Relaxed structures from a DFT study of the gas-phase addition MoO2I2 + Si2H6 → MoO(SiH3O)(SiH3)I2

They can include metastable forms and fragments. Learned potentials proposed many of the starting structures.

A free molecule (6 H, 2 I, 1 Mo, 2 O and 2 Si atoms, singlet), relaxed in ωB97X-D3(BJ):
13
pbc="F F F"
Mo -0.912 0.705 -0.404
I -1.953 -1.691 -0.416
I 0.931 2.101 0.843
O -2.189 1.733 -0.527
O 0.232 0.383 -1.834
Si 1.666 -0.472 -1.852
H 1.6 -1.431 -2.979
H 1.81 -1.196 -0.564
H 2.774 0.494 -2.029
Si -0.992 -0.036 2.075
H 0.163 -0.949 2.249
H -0.883 1.104 3.016
H -2.246 -0.748 2.423
